Relaxed structures from a DFT study of Ag on Rh's site at the 1/2⟨110⟩ edge dislocation in Rh (Fm-3m)

They can include metastable forms and reference structures, such as a clean host or a free molecule. Learned potentials proposed many of the starting structures, and made any amorphous part.

The defect in the dipole's cell (AgRh743), relaxed in PBEsol with the first 506 atoms held:
744
Lattice="41.6992 0 0 0.0692 26.1953 2.3156 0 0 9.2623" pbc="T T T"
Rh 36.153 1.019 0.745
Rh 14 1.176 0.719
Rh 38.925 1.153 0.724
Rh 0.006 1.285 0.7
Rh 11.214 1.309 0.691
Rh 2.791 1.379 0.671
Rh 5.601 1.407 0.656
Rh 8.422 1.389 0.664
Rh 22.491 7.32 0.716
Rh 25.157 7.276 0.715
Rh 27.825 7.275 0.715
Rh 30.493 7.317 0.715
Rh 19.832 7.403 0.717
Rh 33.156 7.396 0.716
Rh 17.188 7.516 0.725
Rh 35.806 7.503 0.72
Rh 38.43 7.634 0.739
Rh 33.389 0.894 0.767
Rh 14.578 7.658 0.751
Rh 12.017 7.824 0.811
Rh 41.007 7.792 0.788
Rh 1.848 7.905 0.868
Rh 4.384 7.889 0.949
Rh 9.481 7.899 0.9
Rh 6.939 7.875 0.963
Rh 7.033 3.547 1.344
Rh 12.718 3.399 1.441
Rh 1.308 3.503 1.411
Rh 9.903 3.521 1.391
Rh 4.162 3.551 1.354
Rh 31.953 3.004 1.519
Rh 34.696 3.109 1.502
Rh 37.447 3.234 1.481
Rh 15.493 3.253 1.474
Rh 40.213 3.371 1.452
Rh 21.224 9.548 1.485
Rh 23.859 9.484 1.477
Rh 26.498 9.463 1.474
Rh 29.138 9.481 1.477
Rh 31.776 9.541 1.483
Rh 18.597 9.649 1.496
Rh 34.407 9.638 1.492
Rh 15.987 9.783 1.515
Rh 37.022 9.764 1.509
Rh 13.395 9.936 1.548
Rh 39.62 9.91 1.537
Rh 34.248 16.243 1.51
Rh 36.844 16.389 1.54
Rh 0.509 10.043 1.577
Rh 3.093 10.103 1.615
Rh 5.663 10.103 1.632
Rh 8.229 10.099 1.623
Rh 10.809 10.058 1.59
Rh 13.569 16.535 1.557
Rh 39.457 16.518 1.558
Rh 0.388 16.619 1.567
Rh 10.941 16.633 1.568
Rh 3.026 16.684 1.574
Rh 5.665 16.708 1.577
Rh 8.304 16.691 1.575
Rh 5.607 5.671 1.94
Rh 2.731 5.662 2.002
Rh 8.459 5.662 1.965
Rh 11.401 5.601 2.108
Rh 16.992 5.339 2.244
Rh 35.967 5.327 2.25
Rh 14.24 5.472 2.208
Rh 38.702 5.452 2.223
Rh 41.498 5.583 2.156
Rh 30.432 11.698 2.241
Rh 7.062 25.436 2.25
Rh 22.426 5.138 2.272
Rh 25.132 5.09 2.277
Rh 27.836 5.09 2.277
Rh 30.541 5.136 2.273
Rh 19.714 5.225 2.262
Rh 33.25 5.219 2.264
Rh 33.052 11.78 2.257
Rh 35.662 11.901 2.276
Rh 38.263 12.043 2.299
Rh 14.754 12.065 2.305
Rh 12.157 12.201 2.336
Rh 40.862 12.181 2.328
Rh 35.438 18.519 2.309
Rh 38.056 18.652 2.33
Rh 1.667 18.846 2.336
Rh 12.33 18.779 2.334
Rh 40.704 18.763 2.335
Rh 4.334 18.893 2.336
Rh 7.002 18.897 2.336
Rh 9.669 18.858 2.336
Rh 34.92 25 2.33
Rh 37.693 25.135 2.309
Rh 12.598 25.284 2.283
Rh 40.458 25.262 2.287
Rh 1.52 25.368 2.266
Rh 4.286 25.429 2.251
Rh 9.834 25.385 2.261
Rh 1.765 12.274 2.36
Rh 4.365 12.309 2.383
Rh 6.959 12.308 2.386
Rh 9.555 12.281 2.368
Rh 37.538 1.086 3.05
Rh 12.607 1.247 3.021
Rh 40.314 1.221 3.028
Rh 1.398 1.339 3
Rh 4.191 1.401 2.976
Rh 7.014 1.404 2.972
Rh 9.82 1.358 2.991
Rh 23.824 7.293 3.031
Rh 26.491 7.27 3.03
Rh 29.16 7.291 3.031
Rh 21.16 7.357 3.032
Rh 31.826 7.352 3.031
Rh 34.484 7.447 3.033
Rh 18.507 7.456 3.035
Rh 15.878 7.583 3.05
Rh 37.122 7.566 3.042
Rh 34.305 14.039 3.05
Rh 34.77 0.955 3.071
Rh 13.291 7.742 3.093
Rh 39.725 7.71 3.074
Rh 0.58 7.864 3.14
Rh 36.904 14.182 3.078
Rh 13.514 14.338 3.102
Rh 39.507 14.319 3.099
Rh 0.423 14.427 3.116
Rh 10.9 14.44 3.12
Rh 3.044 14.491 3.131
Rh 5.663 14.512 3.139
Rh 8.281 14.496 3.134
Rh 36.52 20.767 3.131
Rh 39.245 20.887 3.111
Rh 0.26 20.987 3.099
Rh 11.084 21.003 3.098
Rh 2.967 21.057 3.092
Rh 5.671 21.086 3.089
Rh 8.376 21.067 3.091
Rh 3.115 7.908 3.229
Rh 10.748 7.88 3.169
Rh 5.66 7.875 3.282
Rh 8.213 7.888 3.255
Rh 2.727 3.541 3.696
Rh 5.598 3.55 3.658
Rh 8.47 3.543 3.677
Rh 11.318 3.47 3.736
Rh 30.584 2.962 3.841
Rh 33.324 3.054 3.827
Rh 16.875 3.184 3.803
Rh 36.07 3.17 3.808
Rh 14.108 3.325 3.774
Rh 38.828 3.302 3.783
Rh 41.604 3.441 3.75
Rh 22.541 9.511 3.796
Rh 25.179 9.468 3.791
Rh 27.818 9.467 3.79
Rh 30.457 9.506 3.795
Rh 19.909 9.594 3.805
Rh 33.093 9.586 3.803
Rh 17.29 9.713 3.82
Rh 35.717 9.698 3.815
Rh 38.323 9.835 3.837
Rh 14.689 9.859 3.846
Rh 35.545 16.317 3.842
Rh 1.567 23.199 3.843
Rh 9.782 23.215 3.841
Rh 4.304 23.256 3.836
Rh 7.043 23.263 3.835
Rh 12.102 10.006 3.884
Rh 40.914 9.983 3.872
Rh 1.802 10.084 3.913
Rh 4.38 10.106 3.942
Rh 6.945 10.101 3.946
Rh 9.517 10.087 3.924
Rh 38.149 16.457 3.866
Rh 12.256 16.589 3.879
Rh 40.77 16.573 3.879
Rh 1.706 16.656 3.886
Rh 4.346 16.701 3.892
Rh 6.985 16.704 3.892
Rh 9.623 16.667 3.887
Rh 35.018 22.852 3.903
Rh 37.778 22.985 3.877
Rh 12.524 23.124 3.856
Rh 40.526 23.104 3.858
Rh 9.921 5.642 4.338
Rh 4.181 5.672 4.271
Rh 7.027 5.668 4.258
Rh 1.252 5.631 4.398
Rh 15.623 5.404 4.545
Rh 12.839 5.542 4.488
Rh 40.089 5.519 4.515
Rh 23.779 5.109 4.591
Rh 26.484 5.084 4.593
Rh 29.188 5.107 4.591
Rh 21.071 5.178 4.583
Rh 31.895 5.173 4.585
Rh 18.355 5.279 4.57
Rh 34.607 5.27 4.573
Rh 37.33 5.388 4.554
Rh 31.743 11.733 4.564
Rh 34.359 11.836 4.581
Rh 16.052 11.989 4.606
Rh 36.964 11.971 4.602
Rh 13.456 12.138 4.636
Rh 39.562 12.115 4.629
Rh 34.145 18.441 4.602
Rh 36.742 18.589 4.638
Rh 39.378 18.711 4.65
Rh 36.308 25.068 4.635
Rh 13.981 25.221 4.61
Rh 39.076 25.2 4.614
Rh 0.14 25.319 4.592
Rh 11.216 25.34 4.587
Rh 2.901 25.405 4.573
Rh 5.673 25.44 4.565
Rh 8.449 25.417 4.569
Rh 0.464 12.235 4.659
Rh 10.856 12.248 4.668
Rh 3.066 12.298 4.689
Rh 5.662 12.311 4.703
Rh 8.256 12.3 4.695
Rh 0.334 18.808 4.651
Rh 11.001 18.823 4.651
Rh 3 18.874 4.652
Rh 5.669 18.9 4.652
Rh 8.336 18.883 4.652
Rh 33.53 24.933 4.658
Rh 0.006 1.285 5.331
Rh 11.214 1.309 5.322
Rh 2.791 1.379 5.302
Rh 5.601 1.407 5.287
Rh 8.422 1.389 5.295
Rh 22.491 7.32 5.347
Rh 25.157 7.276 5.346
Rh 27.825 7.275 5.346
Rh 30.493 7.317 5.347
Rh 19.832 7.403 5.348
Rh 33.156 7.396 5.347
Rh 33.389 0.894 5.398
Rh 36.153 1.019 5.376
Rh 14 1.176 5.35
Rh 38.925 1.153 5.355
Rh 17.188 7.516 5.356
Rh 35.806 7.503 5.351
Rh 38.43 7.634 5.37
Rh 14.578 7.658 5.382
Rh 12.017 7.824 5.443
Rh 41.007 7.792 5.419
Rh 33.005 13.975 5.351
Rh 35.604 14.11 5.38
Rh 14.817 14.272 5.407
Rh 38.204 14.253 5.405
Rh 12.208 14.394 5.427
Rh 40.813 14.378 5.423
Rh 1.733 14.465 5.44
Rh 9.59 14.474 5.443
Rh 37.885 20.829 5.435
Rh 40.603 20.94 5.42
Rh 1.614 21.026 5.41
Rh 9.729 21.04 5.409
Rh 12.44 20.958 5.419
Rh 4.32 21.077 5.406
Rh 7.023 21.083 5.405
Rh 1.848 7.905 5.5
Rh 9.481 7.899 5.531
Rh 4.354 14.506 5.452
Rh 6.972 14.509 5.454
Rh 35.145 20.702 5.464
Rh 4.384 7.889 5.58
Rh 6.939 7.875 5.594
Rh 1.308 3.503 6.042
Rh 7.033 3.547 5.975
Rh 9.903 3.521 6.022
Rh 4.162 3.551 5.985
Rh 34.696 3.109 6.133
Rh 37.447 3.234 6.112
Rh 15.493 3.252 6.105
Rh 12.718 3.399 6.072
Rh 40.213 3.371 6.083
Rh 21.224 9.548 6.116
Rh 23.859 9.484 6.108
Rh 26.498 9.463 6.105
Rh 29.138 9.481 6.108
Rh 31.776 9.541 6.114
Rh 18.597 9.649 6.127
Rh 34.407 9.638 6.123
Rh 15.987 9.783 6.147
Rh 37.022 9.764 6.14
Rh 34.248 16.243 6.141
Rh 5.673 23.266 6.15
Rh 31.953 3.004 6.15
Rh 13.395 9.936 6.179
Rh 39.62 9.91 6.169
Rh 0.509 10.043 6.208
Rh 3.093 10.103 6.246
Rh 10.809 10.058 6.221
Rh 36.844 16.389 6.171
Rh 13.569 16.535 6.188
Rh 39.457 16.518 6.189
Rh 0.388 16.619 6.198
Rh 10.941 16.633 6.199
Rh 3.026 16.684 6.205
Rh 5.665 16.708 6.208
Rh 8.304 16.691 6.206
Rh 36.4 22.92 6.205
Rh 39.153 23.047 6.183
Rh 0.198 23.155 6.166
Rh 2.935 23.233 6.154
Rh 8.413 23.245 6.153
Rh 11.152 23.174 6.163
Rh 5.663 10.103 6.263
Rh 8.229 10.099 6.254
Rh 2.731 5.662 6.633
Rh 5.607 5.671 6.571
Rh 8.459 5.662 6.597
Rh 11.401 5.601 6.739
Rh 14.24 5.472 6.839
Rh 41.498 5.583 6.787
Rh 22.426 5.138 6.903
Rh 25.132 5.09 6.908
Rh 27.836 5.09 6.908
Rh 30.541 5.136 6.904
Rh 19.714 5.225 6.893
Rh 33.25 5.219 6.895
Rh 16.992 5.339 6.875
Rh 35.967 5.327 6.881
Rh 38.702 5.452 6.854
Rh 30.432 11.698 6.872
Rh 33.052 11.78 6.888
Rh 35.662 11.901 6.907
Rh 38.263 12.043 6.93
Rh 14.754 12.065 6.936
Rh 35.438 18.519 6.94
Rh 37.693 25.135 6.94
Rh 12.598 25.284 6.914
Rh 40.458 25.262 6.919
Rh 1.52 25.368 6.897
Rh 4.286 25.429 6.883
Rh 7.062 25.436 6.881
Rh 9.834 25.385 6.892
Rh 12.157 12.201 6.967
Rh 40.862 12.181 6.959
Rh 1.765 12.274 6.991
Rh 4.365 12.309 7.014
Rh 6.959 12.308 7.017
Rh 9.555 12.281 6.999
Rh 38.056 18.652 6.961
Rh 1.667 18.846 6.967
Rh 12.33 18.779 6.965
Rh 40.704 18.763 6.967
Rh 4.334 18.893 6.967
Rh 7.002 18.897 6.967
Rh 9.669 18.858 6.967
Rh 34.92 25 6.961
Rh 1.398 1.339 7.631
Rh 4.191 1.401 7.607
Rh 7.014 1.404 7.603
Rh 9.82 1.358 7.622
Rh 34.77 0.955 7.702
Rh 37.538 1.086 7.681
Rh 12.607 1.247 7.652
Rh 40.314 1.221 7.659
Rh 23.824 7.293 7.662
Rh 26.491 7.27 7.661
Rh 29.16 7.291 7.662
Rh 21.16 7.357 7.663
Rh 31.826 7.352 7.662
Rh 34.484 7.447 7.663
Rh 18.507 7.456 7.666
Rh 15.878 7.583 7.681
Rh 37.122 7.566 7.673
Rh 13.291 7.742 7.723
Rh 39.725 7.71 7.705
Rh 34.305 14.039 7.682
Rh 36.904 14.182 7.709
Rh 13.514 14.338 7.733
Rh 39.507 14.319 7.73
Rh 0.423 14.427 7.747
Rh 39.245 20.887 7.742
Rh 0.26 20.987 7.73
Rh 11.084 21.003 7.729
Rh 2.967 21.057 7.723
Rh 5.671 21.086 7.721
Rh 8.376 21.067 7.722
Rh 0.58 7.864 7.771
Rh 10.748 7.88 7.8
Rh 10.9 14.44 7.751
Rh 3.044 14.491 7.762
Rh 5.663 14.512 7.77
Rh 8.281 14.496 7.765
Rh 36.52 20.767 7.763
Rh 3.115 7.909 7.86
Rh 5.66 7.875 7.913
Rh 8.213 7.888 7.885
Rh 2.727 3.541 8.327
Rh 5.598 3.55 8.288
Rh 8.47 3.543 8.308
Rh 16.874 3.183 8.434
Rh 36.07 3.17 8.439
Rh 14.108 3.325 8.405
Rh 38.828 3.302 8.414
Rh 41.604 3.441 8.381
Rh 11.318 3.469 8.366
Rh 22.541 9.511 8.427
Rh 25.179 9.468 8.421
Rh 27.818 9.467 8.421
Rh 30.457 9.506 8.426
Rh 19.909 9.594 8.436
Rh 33.093 9.586 8.434
Rh 35.717 9.698 8.446
Rh 30.584 2.962 8.472
Rh 33.324 3.054 8.457
Rh 17.29 9.713 8.451
Rh 38.323 9.835 8.468
Rh 14.689 9.859 8.477
Rh 12.102 10.006 8.515
Rh 40.914 9.983 8.503
Rh 1.802 10.084 8.544
Rh 35.545 16.317 8.473
Rh 38.149 16.457 8.497
Rh 12.256 16.589 8.51
Rh 40.77 16.573 8.51
Rh 1.706 16.656 8.517
Rh 4.346 16.701 8.523
Rh 6.985 16.704 8.523
Rh 9.623 16.667 8.518
Rh 35.018 22.852 8.534
Rh 37.778 22.985 8.508
Rh 12.524 23.124 8.487
Rh 40.526 23.104 8.489
Rh 1.567 23.199 8.474
Rh 9.782 23.215 8.472
Rh 4.304 23.256 8.467
Rh 7.043 23.263 8.466
Rh 4.38 10.106 8.573
Rh 6.945 10.101 8.577
Rh 9.517 10.087 8.555
Rh 4.181 5.672 8.902
Rh 7.027 5.668 8.889
Rh 1.251 5.631 9.029
Rh 9.921 5.642 8.969
Rh 12.839 5.542 9.119
Rh 40.089 5.519 9.145
Rh 23.779 5.109 9.221
Rh 26.484 5.084 9.224
Rh 29.188 5.107 9.222
Rh 21.071 5.178 9.214
Rh 31.895 5.173 9.216
Rh 18.355 5.279 9.201
Rh 34.607 5.27 9.204
Rh 15.623 5.404 9.176
Rh 37.33 5.388 9.185
Rh 31.743 11.733 9.195
Rh 34.359 11.836 9.212
Rh 16.052 11.989 9.237
Rh 36.964 11.971 9.233
Rh 34.145 18.441 9.233
Rh 13.981 25.221 9.241
Rh 39.076 25.2 9.245
Rh 0.14 25.319 9.223
Rh 11.216 25.34 9.218
Rh 2.901 25.405 9.204
Rh 5.673 25.44 9.196
Rh 8.449 25.417 9.2
Rh 13.456 12.138 9.266
Rh 39.562 12.115 9.259
Rh 0.464 12.235 9.29
Rh 10.856 12.248 9.299
Rh 3.066 12.298 9.32
Rh 5.662 12.311 9.334
Rh 8.256 12.3 9.326
Rh 36.742 18.589 9.269
Rh 39.378 18.711 9.28
Rh 0.334 18.808 9.282
Rh 11.001 18.823 9.282
Rh 3 18.874 9.282
Rh 5.669 18.9 9.283
Rh 8.336 18.883 9.282
Rh 33.53 24.933 9.288
Rh 36.308 25.068 9.266
Rh 33.005 13.975 9.982
Rh 35.604 14.11 10.011
Rh 14.817 14.272 10.038
Rh 38.204 14.253 10.035
Rh 1.614 21.026 10.041
Rh 9.729 21.04 10.04
Rh 12.44 20.958 10.05
Rh 4.32 21.078 10.036
Rh 7.023 21.083 10.036
Rh 12.208 14.394 10.057
Rh 40.813 14.378 10.054
Rh 1.733 14.465 10.071
Rh 4.354 14.506 10.083
Rh 6.972 14.509 10.085
Rh 9.59 14.474 10.074
Rh 35.145 20.702 10.095
Rh 37.885 20.829 10.066
Rh 40.603 20.94 10.051
Rh 36.4 22.92 10.836
Rh 39.153 23.047 10.813
Rh 0.198 23.155 10.796
Rh 2.935 23.233 10.785
Rh 8.413 23.245 10.784
Rh 11.152 23.174 10.794
Rh 5.673 23.266 10.781
Rh 16.776 1.039 0.741
Rh 25.079 0.733 0.794
Rh 27.855 0.731 0.795
Rh 22.314 0.795 0.781
Rh 30.628 0.795 0.787
Rh 19.549 0.903 0.759
Rh 23.948 16.065 1.438
Rh 26.515 16.058 1.424
Rh 29.082 16.063 1.436
Rh 23.739 2.93 1.525
Rh 26.477 2.901 1.53
Rh 29.215 2.93 1.528
Rh 20.999 3.009 1.515
Rh 18.251 3.122 1.498
Rh 21.362 16.114 1.476
Rh 31.663 16.115 1.471
Rh 18.779 16.26 1.514
Rh 16.184 16.408 1.542
Rh 25.248 18.283 2.107
Rh 27.796 18.277 2.105
Rh 22.575 11.7 2.244
Rh 25.195 11.66 2.232
Rh 27.813 11.659 2.231
Rh 22.701 18.219 2.21
Rh 30.331 18.26 2.176
Rh 19.957 11.789 2.26
Rh 17.351 11.917 2.279
Rh 20.175 18.378 2.263
Rh 32.867 18.361 2.256
Rh 17.599 18.536 2.313
Rh 14.978 18.669 2.33
Rh 20.913 24.889 2.35
Rh 18.132 25.023 2.326
Rh 15.362 25.157 2.305
Rh 23.716 24.77 2.368
Rh 26.547 24.765 2.392
Rh 29.359 24.789 2.381
Rh 32.142 24.874 2.354
Rh 15.388 1.107 3.046
Rh 21.312 13.927 3.024
Rh 23.914 13.866 2.994
Rh 26.509 13.853 2.982
Rh 29.104 13.867 2.992
Rh 31.706 13.923 3.02
Rh 26.47 0.726 3.112
Rh 20.931 0.845 3.087
Rh 23.696 0.752 3.107
Rh 29.245 0.759 3.108
Rh 32.009 0.84 3.093
Rh 18.163 0.97 3.065
Rh 18.714 14.054 3.054
Rh 16.118 14.202 3.081
Rh 16.51 20.786 3.128
Rh 13.793 20.905 3.109
Rh 33.757 20.636 3.175
Rh 19.272 20.653 3.167
Rh 22.121 20.52 3.333
Rh 30.885 20.531 3.302
Rh 25.142 20.487 3.445
Rh 27.965 20.493 3.42
Rh 25.232 16.06 3.744
Rh 27.797 16.058 3.742
Rh 25.107 2.909 3.843
Rh 27.845 2.909 3.844
Rh 22.37 2.964 3.836
Rh 19.627 3.062 3.821
Rh 22.657 16.072 3.776
Rh 30.371 16.078 3.767
Rh 20.071 16.183 3.813
Rh 32.956 16.172 3.806
Rh 17.483 16.335 3.846
Rh 14.879 16.475 3.866
Rh 20.802 22.727 3.927
Rh 32.243 22.716 3.936
Rh 18.023 22.872 3.896
Rh 15.267 23.006 3.874
Rh 23.646 22.6 3.963
Rh 26.547 22.62 4.017
Rh 29.416 22.626 3.99
Rh 26.522 18.281 4.413
Rh 26.504 11.656 4.545
Rh 21.441 18.292 4.549
Rh 23.975 18.27 4.453
Rh 29.065 18.26 4.45
Rh 31.597 18.294 4.535
Rh 21.266 11.74 4.568
Rh 23.885 11.676 4.553
Rh 29.123 11.673 4.551
Rh 18.653 11.849 4.585
Rh 18.892 18.46 4.609
Rh 16.292 18.605 4.639
Rh 13.656 18.728 4.648
Rh 16.748 25.089 4.631
Rh 22.322 24.82 4.67
Rh 25.119 24.757 4.695
Rh 27.956 24.767 4.706
Rh 30.751 24.822 4.684
Rh 19.527 24.949 4.653
Rh 22.614 13.894 5.323
Rh 25.213 13.858 5.3
Rh 27.806 13.855 5.301
Rh 30.404 13.888 5.32
Rh 25.082 0.734 5.425
Rh 27.859 0.735 5.428
Rh 22.312 0.796 5.412
Rh 30.628 0.794 5.417
Rh 19.547 0.905 5.391
Rh 16.777 1.038 5.371
Rh 20.012 13.986 5.356
Rh 17.416 14.128 5.384
Rh 15.152 20.848 5.432
Rh 20.647 20.585 5.514
Rh 32.34 20.575 5.539
Rh 17.877 20.721 5.457
Rh 23.663 20.505 5.711
Rh 26.553 20.497 5.738
Rh 29.415 20.504 5.691
Rh 20.999 3.009 6.146
Rh 18.251 3.121 6.128
Rh 21.365 16.121 6.11
Rh 23.949 16.064 6.071
Rh 26.515 16.06 6.056
Rh 29.083 16.062 6.067
Rh 31.663 16.115 6.102
Rh 18.78 16.261 6.146
Rh 23.739 2.93 6.157
Rh 26.476 2.901 6.16
Rh 29.215 2.93 6.159
Rh 16.184 16.408 6.174
Rh 19.405 22.805 6.229
Rh 33.635 22.783 6.234
Rh 16.644 22.942 6.201
Rh 13.893 23.068 6.179
Rh 25.103 22.612 6.322
Rh 27.985 22.621 6.327
Rh 22.208 22.652 6.255
Rh 30.837 22.659 6.276
Rh 25.245 18.286 6.737
Rh 27.797 18.276 6.735
Rh 22.712 18.26 6.817
Rh 30.332 18.259 6.807
Rh 22.575 11.7 6.876
Rh 25.195 11.661 6.863
Rh 27.814 11.658 6.862
Rh 19.957 11.789 6.891
Rh 17.352 11.918 6.911
Rh 20.176 18.377 6.901
Rh 32.868 18.36 6.887
Rh 17.599 18.537 6.944
Rh 15.362 25.157 6.936
Rh 14.977 18.669 6.96
Rh 23.715 24.782 6.997
Rh 26.538 24.76 7.018
Rh 29.355 24.786 7.011
Rh 20.924 24.881 6.974
Rh 32.141 24.873 6.985
Rh 18.136 25.02 6.956
Rh 23.914 13.864 7.625
Rh 26.509 13.855 7.614
Rh 29.104 13.866 7.624
Rh 26.469 0.727 7.742
Rh 20.929 0.848 7.717
Rh 23.696 0.754 7.735
Rh 29.246 0.759 7.739
Rh 32.009 0.84 7.723
Rh 18.162 0.971 7.696
Rh 15.388 1.107 7.676
Rh 21.312 13.929 7.655
Rh 31.706 13.924 7.651
Rh 18.715 14.056 7.686
Rh 16.118 14.202 7.712
Rh 13.792 20.905 7.74
Rh 33.756 20.636 7.807
Rh 19.263 20.657 7.788
Rh 16.509 20.786 7.757
Rh 22.067 20.527 7.868
Rh 30.885 20.53 7.929
Rh 25.153 20.5 8.035
Rh 27.966 20.498 8.039
Rh 25.237 16.046 8.373
Rh 22.655 16.071 8.401
Rh 27.799 16.061 8.374
Rh 30.371 16.078 8.399
Rh 20.074 16.188 8.444
Rh 32.956 16.172 8.437
Rh 25.108 2.909 8.475
Rh 27.846 2.909 8.477
Rh 22.37 2.964 8.468
Rh 19.626 3.063 8.454
Rh 17.485 16.337 8.477
Rh 14.88 16.475 8.498
Rh 18.023 22.873 8.529
Rh 15.266 23.006 8.505
Rh 23.633 22.64 8.571
Rh 29.418 22.626 8.621
Rh 20.814 22.731 8.563
Rh 32.242 22.716 8.567
Rh 26.539 22.619 8.653
Rh 26.52 18.295 9.039
Rh 23.989 18.214 9.072
Rh 29.066 18.262 9.081
Rh 21.265 11.739 9.199
Rh 23.885 11.674 9.184
Rh 26.505 11.655 9.176
Rh 29.123 11.673 9.182
Rh 18.653 11.849 9.216
Rh 21.46 18.312 9.183
Rh 31.598 18.293 9.165
Rh 18.897 18.463 9.24
Rh 16.295 18.606 9.27
Rh 13.658 18.728 9.279
Rh 22.318 24.825 9.307
Rh 25.115 24.756 9.328
Rh 27.953 24.767 9.332
Rh 30.75 24.823 9.315
Rh 19.526 24.951 9.281
Rh 16.748 25.09 9.261
Rh 25.213 13.853 9.933
Rh 27.807 13.856 9.931
Rh 22.614 13.89 9.955
Rh 30.405 13.888 9.952
Rh 20.012 13.984 9.986
Rh 17.416 14.128 10.015
Rh 20.614 20.579 10.137
Rh 17.871 20.722 10.089
Rh 15.153 20.848 10.063
Rh 32.333 20.576 10.172
Ag 23.599 20.509 10.307
Rh 29.418 20.507 10.322
Rh 26.589 20.497 10.371
Rh 16.643 22.943 10.833
Rh 13.893 23.067 10.811
Rh 22.166 22.693 10.907
Rh 30.836 22.661 10.909
Rh 19.404 22.803 10.858
Rh 33.634 22.782 10.864
Rh 25.152 22.639 10.965
Rh 27.99 22.623 10.957
